Relaxed structures from a DFT study of these cases:
- MoCl5 adsorbed on a full inhibitor layer of hexafluoroacetylacetone (enol) (bound by Hhfac → C5HO2F6* + ½ H2; 2.6 per nm²) on bare Mo(110)
- the reaction MoCl5 → MoCl4* + Cl* at a full inhibitor layer of hexafluoroacetylacetone (enol) (bound by Hhfac → C5HO2F6* + ½ H2; 2.6 per nm²) on bare Mo(110)
- the reaction MoCl5 → MoCl4* + Cl* at a full inhibitor layer of hexafluoroacetylacetone (enol) (bound by Hhfac → C5HO2F6* + ½ H2; 2.6 per nm²), less one molecule per cell, on bare Mo(110)

They can include metastable forms and reference structures, such as a clean host or a free molecule. Learned potentials proposed many of the starting structures, and made any amorphous part.

A slab (C20Cl5F24H4Mo89O8, net moment 2 μB), relaxed in r2SCAN+rVV10 with the first 44 atoms held:
150
Lattice="12.9631 0 0 -6.1003 11.8623 0 0 0 27.5" pbc="T T F"
Mo 6.482 0 6
Mo 9.15 0.539 6
Mo 11.819 1.078 6
Mo 1.525 1.618 6
Mo 4.194 2.157 6
Mo 6.863 2.696 6
Mo 9.532 3.235 6
Mo -0.762 3.774 6
Mo 1.906 4.314 6
Mo 4.575 4.853 6
Mo 7.244 5.392 6
Mo -3.05 5.931 6
Mo -0.381 6.47 6
Mo 2.288 7.01 6
Mo 4.957 7.549 6
Mo 7.625 8.088 6
Mo -2.669 8.627 6
Mo 0 9.166 6
Mo 2.669 9.706 6
Mo 5.338 10.245 6
Mo -4.957 10.784 6
Mo -2.288 11.323 6
Mo 0 0 8.223
Mo 2.669 0.539 8.223
Mo 5.338 1.078 8.223
Mo 8.007 1.618 8.223
Mo 10.676 2.157 8.223
Mo 0.381 2.696 8.223
Mo 3.05 3.235 8.223
Mo 5.719 3.774 8.223
Mo 8.388 4.314 8.223
Mo -1.906 4.853 8.223
Mo 0.763 5.392 8.223
Mo 3.431 5.931 8.223
Mo 6.1 6.47 8.223
Mo 8.769 7.01 8.223
Mo -1.525 7.549 8.223
Mo 1.144 8.088 8.223
Mo 3.813 8.627 8.223
Mo 6.482 9.166 8.223
Mo -3.813 9.706 8.223
Mo -1.144 10.245 8.223
Mo 1.525 10.784 8.223
Mo 4.194 11.323 8.223
Mo 9.136 0.542 10.403
Mo 11.794 1.1 10.43
Mo 4.17 2.115 10.448
Mo 9.54 3.248 10.443
Mo 4.567 4.85 10.448
Mo 9.894 5.928 10.447
Mo -2.673 8.628 10.411
Mo 2.649 9.743 10.404
Mo -2.295 11.299 10.438
Mo 6.484 -0.001 10.453
Mo 1.508 1.612 10.509
Mo 6.855 2.716 10.488
Mo -0.738 3.792 10.492
Mo 1.92 4.304 10.477
Mo 7.218 5.367 10.499
Mo -0.378 6.457 10.484
Mo 2.308 7.022 10.451
Mo 4.986 7.579 10.457
Mo 7.634 8.066 10.45
Mo 0 9.165 10.462
Mo 5.341 10.247 10.504
Mo -4.956 10.813 10.486
Mo 5.268 1.01 12.543
Mo 10.627 2.119 12.532
Mo 3.536 5.963 12.538
Mo 8.821 7.044 12.54
Mo 8.047 1.623 12.617
Mo 0.203 2.673 12.646
Mo -1.533 7.511 12.599
Mo 1.281 8.11 12.624
Mo -3.786 9.7 12.567
Mo -1.07 10.232 12.615
Mo 1.483 10.784 12.615
Mo 4.189 11.268 12.624
Mo 12.849 0.058 12.711
Mo 3.038 3.185 12.684
Mo 5.624 3.682 12.665
Mo 0.883 5.475 12.711
Mo 6.071 6.453 12.723
Mo 3.746 8.625 12.668
Mo 6.654 9.088 12.656
Mo 2.708 0.553 12.775
Mo 8.485 4.315 12.754
Mo -1.984 4.85 12.792
O -0.223 4.351 14.03
O 6.567 4.807 14.101
O 5.829 2.143 14.184
O 0.732 7 14.275
O 6.064 7.987 14.296
O 6.786 10.562 14.275
O -3.613 10.933 14.326
O 3.014 1.826 14.493
Cl 2.627 4.878 14.502
C 4.446 9.853 14.541
C 5.477 10.93 14.542
C 7.121 1.819 14.608
C -0.57 7.387 14.579
C 4.767 8.393 14.618
C -1.54 6.295 14.714
C 8.023 2.949 14.767
C 7.715 4.368 14.774
C -1.267 4.853 14.833
F -1.17 9.688 15.081
H 3.606 10.09 15.194
F 1.517 11.371 15.156
H -2.415 6.558 15.303
H 8.913 2.739 15.351
C -0.577 8.51 15.596
C -3.639 11.041 15.616
C 7.121 0.718 15.652
F 10.319 0.653 15.735
F 7.948 6.512 15.698
F -3.736 8.696 15.664
F 12.493 0.877 15.763
C 3.098 1.55 15.753
C 5.388 11.842 15.75
F 4.683 6.43 15.922
C 4.373 7.734 15.916
F 0.645 8.883 15.944
C 7.901 5.2 16.005
F 5.886 0.429 16.074
F 4.505 3.428 16.174
C -1.239 4.169 16.192
F 3.057 7.853 16.164
C 2.776 0.324 16.318
F 10.89 3.12 16.295
F -0.004 3.69 16.432
C -3.999 9.789 16.4
F 7.874 0.989 16.713
C 3.57 2.644 16.715
F 9.019 4.895 16.662
F -1.269 8.242 16.698
F 7.672 9.748 16.737
F 6.877 5.033 16.857
F 5.433 11.184 16.914
F 5.024 8.291 16.958
F 2.548 3.423 17.104
F -1.526 5.024 17.178
H 2.821 0.243 17.393
F -3.297 9.718 17.537
F 4.093 2.097 17.822
Cl 1.133 6.413 18.204
Cl 2.317 9.982 18.474
Mo 2.227 7.947 19.41
Cl 4.26 7.176 19.914
Cl 1.1 8.177 21.326

A slab (C15Cl5F18H3Mo89O6, net moment 2.1 μB), relaxed in r2SCAN+rVV10 with the first 44 atoms held:
136
Lattice="12.9631 0 0 -6.1003 11.8623 0 0 0 25" pbc="T T F"
Mo 6.482 0 6
Mo 9.15 0.539 6
Mo 11.819 1.078 6
Mo 1.525 1.618 6
Mo 4.194 2.157 6
Mo 6.863 2.696 6
Mo 9.532 3.235 6
Mo -0.762 3.774 6
Mo 1.906 4.314 6
Mo 4.575 4.853 6
Mo 7.244 5.392 6
Mo -3.05 5.931 6
Mo -0.381 6.47 6
Mo 2.288 7.01 6
Mo 4.957 7.549 6
Mo 7.625 8.088 6
Mo -2.669 8.627 6
Mo 0 9.166 6
Mo 2.669 9.706 6
Mo 5.338 10.245 6
Mo -4.957 10.784 6
Mo -2.288 11.323 6
Mo 0 0 8.223
Mo 2.669 0.539 8.223
Mo 5.338 1.078 8.223
Mo 8.007 1.618 8.223
Mo 10.676 2.157 8.223
Mo 0.381 2.696 8.223
Mo 3.05 3.235 8.223
Mo 5.719 3.774 8.223
Mo 8.388 4.314 8.223
Mo -1.906 4.853 8.223
Mo 0.763 5.392 8.223
Mo 3.431 5.931 8.223
Mo 6.1 6.47 8.223
Mo 8.769 7.01 8.223
Mo -1.525 7.549 8.223
Mo 1.144 8.088 8.223
Mo 3.813 8.627 8.223
Mo 6.482 9.166 8.223
Mo -3.813 9.706 8.223
Mo -1.144 10.245 8.223
Mo 1.525 10.784 8.223
Mo 4.194 11.323 8.223
Mo 9.16 0.541 10.426
Mo 1.502 1.603 10.416
Mo 9.569 3.189 10.424
Mo 1.922 4.293 10.425
Mo 4.584 4.888 10.435
Mo 9.888 5.939 10.434
Mo 2.284 7.025 10.436
Mo 7.622 8.072 10.44
Mo -2.69 8.624 10.447
Mo 2.642 9.74 10.402
Mo 0.391 11.852 10.439
Mo 11.806 1.045 10.479
Mo 4.198 2.13 10.457
Mo 6.861 2.695 10.505
Mo -0.752 3.768 10.492
Mo 7.249 5.367 10.467
Mo -0.393 6.458 10.54
Mo 4.98 7.572 10.48
Mo -0.033 9.148 10.475
Mo 5.336 10.234 10.513
Mo -4.963 10.786 10.466
Mo -2.273 11.325 10.473
Mo 3.023 3.211 12.474
Mo 1.486 10.779 12.525
Mo 0.06 0.028 12.611
Mo 2.614 0.58 12.607
Mo 10.665 2.127 12.628
Mo 0.283 2.686 12.618
Mo 5.567 3.845 12.616
Mo 3.419 5.9 12.569
Mo 8.793 7.005 12.595
Mo 3.656 8.622 12.615
Mo -3.79 9.622 12.586
Mo -1.111 10.332 12.613
Mo 5.374 1.098 12.731
Mo 7.976 1.651 12.669
Mo 8.479 4.275 12.672
Mo -2.041 4.789 12.707
Mo 0.956 5.365 12.657
Mo 6.129 6.496 12.661
Mo 1.212 8.092 12.652
Mo 6.614 9.126 12.725
Mo 4.124 11.302 12.74
Mo -1.548 7.454 12.781
O 6.244 10.633 14.129
O 0.377 4.132 14.2
O 6.154 5.01 14.24
O 0.863 6.797 14.218
O 5.317 2.481 14.269
O 5.863 7.952 14.29
C 6.624 2.079 14.56
C 7.688 3.123 14.604
C -0.918 4.421 14.628
C 7.437 4.584 14.577
C -1.345 5.833 14.64
C 4.533 8.251 14.588
C -0.455 7.014 14.663
C 4.109 9.644 14.685
Cl -2.456 9.798 14.695
C 4.971 10.827 14.709
F 3.669 6.043 14.939
Cl 2.415 0.984 15.105
F 8.394 6.687 15.15
H 8.512 2.848 15.257
H -2.199 5.976 15.292
H 3.206 9.774 15.275
F 5.627 0.198 15.538
C 3.947 7.28 15.573
F 10.72 2.707 15.657
C 7.99 5.455 15.67
C 6.556 1.162 15.761
C -1.226 3.59 15.875
F 7.714 0.552 16.007
C -0.379 7.659 16.031
F 0.224 8.863 15.991
F 12.248 0.426 16.118
F 2.797 7.686 16.086
C 5.102 11.456 16.075
F -0.158 2.881 16.233
F 9.066 4.93 16.254
F 10.101 0.262 16.427
F 7.105 5.744 16.614
F 4.773 6.973 16.56
F -1.59 7.806 16.588
Cl 8.076 9.412 16.791
Mo -3.511 11.179 16.786
F 6.184 1.813 16.871
F -1.577 4.332 16.929
F 0.34 6.888 16.868
F 5.296 10.522 17.031
Cl -1.667 10.704 17.958
Cl 1.613 0.649 18.326

A slab (C15Cl5F18H3Mo89O6, net moment 2.9 μB), relaxed in r2SCAN+rVV10 with the first 44 atoms held:
136
Lattice="12.9631 0 0 -6.1003 11.8623 0 0 0 25" pbc="T T F"
Mo 6.482 0 6
Mo 9.15 0.539 6
Mo 11.819 1.078 6
Mo 1.525 1.618 6
Mo 4.194 2.157 6
Mo 6.863 2.696 6
Mo 9.532 3.235 6
Mo -0.762 3.774 6
Mo 1.906 4.314 6
Mo 4.575 4.853 6
Mo 7.244 5.392 6
Mo -3.05 5.931 6
Mo -0.381 6.47 6
Mo 2.288 7.01 6
Mo 4.957 7.549 6
Mo 7.625 8.088 6
Mo -2.669 8.627 6
Mo 0 9.166 6
Mo 2.669 9.706 6
Mo 5.338 10.245 6
Mo -4.957 10.784 6
Mo -2.288 11.323 6
Mo 0 0 8.223
Mo 2.669 0.539 8.223
Mo 5.338 1.078 8.223
Mo 8.007 1.618 8.223
Mo 10.676 2.157 8.223
Mo 0.381 2.696 8.223
Mo 3.05 3.235 8.223
Mo 5.719 3.774 8.223
Mo 8.388 4.314 8.223
Mo -1.906 4.853 8.223
Mo 0.763 5.392 8.223
Mo 3.431 5.931 8.223
Mo 6.1 6.47 8.223
Mo 8.769 7.01 8.223
Mo -1.525 7.549 8.223
Mo 1.144 8.088 8.223
Mo 3.813 8.627 8.223
Mo 6.482 9.166 8.223
Mo -3.813 9.706 8.223
Mo -1.144 10.245 8.223
Mo 1.525 10.784 8.223
Mo 4.194 11.323 8.223
Mo 9.149 0.539 10.396
Mo 1.508 1.614 10.435
Mo 9.568 3.207 10.43
Mo 1.915 4.308 10.448
Mo 4.576 4.889 10.44
Mo 9.89 5.933 10.444
Mo 2.298 7.033 10.445
Mo 7.621 8.055 10.447
Mo -2.691 8.628 10.437
Mo -0.005 9.166 10.444
Mo 2.639 9.748 10.416
Mo -2.282 11.308 10.439
Mo 6.49 0.011 10.46
Mo 11.814 1.063 10.473
Mo 4.184 2.142 10.456
Mo 6.861 2.704 10.494
Mo -0.75 3.779 10.484
Mo 7.242 5.36 10.486
Mo -0.381 6.462 10.509
Mo 4.973 7.572 10.483
Mo 5.336 10.234 10.506
Mo -4.962 10.79 10.475
Mo 3.07 3.263 12.535
Mo 5.294 1.097 12.581
Mo 10.646 2.091 12.572
Mo 0.296 2.645 12.648
Mo 0.896 5.455 12.643
Mo 3.424 5.926 12.607
Mo 8.802 7.011 12.621
Mo -1.523 7.512 12.644
Mo 3.687 8.638 12.622
Mo -3.817 9.643 12.555
Mo -1.126 10.316 12.594
Mo 1.469 10.788 12.565
Mo -6.079 11.841 12.639
Mo 2.632 0.555 12.662
Mo 8.044 1.657 12.671
Mo 5.574 3.793 12.684
Mo 8.506 4.301 12.678
Mo 6.118 6.459 12.672
Mo 1.2 8.099 12.672
Mo 6.611 9.094 12.706
Mo 4.155 11.297 12.692
Mo -1.986 4.827 12.755
O -0.063 4.289 14.023
O 5.657 2.288 14.222
O 6.531 10.569 14.24
O 6.196 4.953 14.272
O 0.87 6.863 14.298
O 5.91 7.934 14.302
Cl -2.772 10.732 14.522
C 6.975 2.012 14.607
Cl 2.251 2.171 14.61
C 7.497 4.587 14.624
C -1.446 6.173 14.649
C -0.438 7.244 14.605
C 4.599 8.312 14.593
C 5.211 10.859 14.625
C 7.857 3.171 14.734
C 4.275 9.734 14.692
C -1.178 4.732 14.755
F 3.676 6.137 14.973
F 8.374 6.776 15.063
H 8.745 3.001 15.332
H -2.296 6.445 15.263
H 3.393 9.939 15.291
F 1.613 11.694 15.334
C 3.957 7.383 15.587
F 0.283 9.265 15.636
C 7.012 0.945 15.692
F 12.244 0.878 15.676
C 8.004 5.55 15.662
C -0.437 8.136 15.829
F 5.748 0.473 15.921
C 5.273 11.731 15.856
F 2.8 7.833 16.05
C -1.25 4.039 16.111
F 10.177 0.395 16.163
F 10.77 3.073 16.167
F -1.683 8.5 16.17
F 9.088 5.127 16.298
F -0.079 3.457 16.385
F 7.09 5.874 16.559
F 4.738 7.081 16.611
F 7.518 1.351 16.847
F 0.104 7.51 16.884
F 5.691 11.038 16.928
F -1.507 4.905 17.097
Mo 3.649 1.214 17.206
Cl 4.66 3.25 17.157
Cl 1.54 1.325 17.971
Cl -1.546 11.481 18.526

A slab (C15Cl5F18H3Mo89O6), relaxed in r2SCAN+rVV10 with the first 44 atoms held:
136
Lattice="12.9631 0 0 -6.1003 11.8623 0 0 0 25" pbc="T T F"
Mo 6.482 0 6
Mo 9.15 0.539 6
Mo 11.819 1.078 6
Mo 1.525 1.618 6
Mo 4.194 2.157 6
Mo 6.863 2.696 6
Mo 9.532 3.235 6
Mo -0.762 3.774 6
Mo 1.906 4.314 6
Mo 4.575 4.853 6
Mo 7.244 5.392 6
Mo -3.05 5.931 6
Mo -0.381 6.47 6
Mo 2.288 7.01 6
Mo 4.957 7.549 6
Mo 7.625 8.088 6
Mo -2.669 8.627 6
Mo 0 9.166 6
Mo 2.669 9.706 6
Mo 5.338 10.245 6
Mo -4.957 10.784 6
Mo -2.288 11.323 6
Mo 0 0 8.223
Mo 2.669 0.539 8.223
Mo 5.338 1.078 8.223
Mo 8.007 1.618 8.223
Mo 10.676 2.157 8.223
Mo 0.381 2.696 8.223
Mo 3.05 3.235 8.223
Mo 5.719 3.774 8.223
Mo 8.388 4.314 8.223
Mo -1.906 4.853 8.223
Mo 0.763 5.392 8.223
Mo 3.431 5.931 8.223
Mo 6.1 6.47 8.223
Mo 8.769 7.01 8.223
Mo -1.525 7.549 8.223
Mo 1.144 8.088 8.223
Mo 3.813 8.627 8.223
Mo 6.482 9.166 8.223
Mo -3.813 9.706 8.223
Mo -1.144 10.245 8.223
Mo 1.525 10.784 8.223
Mo 4.194 11.323 8.223
Mo 9.159 0.551 10.427
Mo 1.507 1.62 10.407
Mo 4.195 2.148 10.435
Mo 9.551 3.196 10.438
Mo 1.919 4.307 10.401
Mo 4.587 4.872 10.424
Mo -3.055 5.963 10.428
Mo 2.29 6.991 10.42
Mo 2.646 9.735 10.427
Mo -2.326 11.306 10.448
Mo 11.793 1.049 10.471
Mo 6.883 2.715 10.485
Mo -0.753 3.774 10.475
Mo 7.244 5.365 10.456
Mo -0.364 6.465 10.527
Mo 4.971 7.562 10.468
Mo 7.628 8.095 10.455
Mo -2.667 8.632 10.47
Mo -0.023 9.123 10.489
Mo 5.334 10.228 10.485
Mo -4.958 10.808 10.493
Mo 0.388 11.859 10.47
Mo 0.327 2.683 12.545
Mo 3.093 3.229 12.511
Mo 8.72 7.005 12.543
Mo 1.58 10.872 12.534
Mo 0.022 0.05 12.611
Mo 5.295 0.985 12.57
Mo 10.639 2.099 12.623
Mo 5.632 3.819 12.647
Mo 3.427 5.862 12.562
Mo 3.629 8.559 12.597
Mo 2.65 0.597 12.657
Mo 8.529 4.347 12.719
Mo -2.018 4.821 12.656
Mo 0.926 5.374 12.66
Mo 6.122 6.458 12.684
Mo 1.183 8.074 12.728
Mo 6.523 9.089 12.661
Mo -1.11 10.275 12.726
Mo 8.031 1.668 12.799
Mo -3.71 9.711 12.776
Mo 4.168 11.302 12.77
Mo -1.628 7.459 12.977
O 6.056 2.295 13.978
O 5.946 10.601 13.973
O 0.415 4.03 14.181
O 6.229 4.953 14.272
O 0.79 6.721 14.269
O 5.79 7.934 14.261
C -0.912 4.251 14.538
Cl 0.658 9.781 14.483
C -1.371 5.638 14.637
Cl -3.455 8.034 14.608
C 4.462 8.157 14.605
C 7.218 2.108 14.747
C 7.533 4.713 14.721
C 3.966 9.51 14.697
Cl -4.474 11.239 14.714
Mo -2.119 11.561 14.727
Cl 3.184 2.098 14.788
C 8.031 3.331 14.757
C -0.511 6.841 14.812
C 4.775 10.732 14.763
F 3.661 5.912 14.92
F 10.926 2.197 15.085
H -2.259 5.705 15.254
H 3.051 9.597 15.27
H 8.907 3.241 15.389
C -1.307 3.271 15.627
C 3.928 7.14 15.577
F 6.065 0.339 15.833
C 6.836 1.483 16.047
C 7.734 5.468 16.024
F 7.361 6.746 15.958
F 2.781 7.501 16.128
F 12.161 0.231 16.223
F -0.246 2.736 16.209
C 5.101 11.165 16.169
C -0.402 7.097 16.315
F 9.008 5.439 16.447
F 4.783 6.824 16.535
F 10.868 3.772 16.567
Cl -2.039 10.268 16.642
F 0.302 8.172 16.673
F 7.878 1.109 16.766
F 6.058 2.274 16.794
F 4.014 11.628 16.793
F 0.221 6.032 16.884
F -1.612 7.19 16.884
F 5.556 10.109 16.889
F 6.989 4.898 16.993
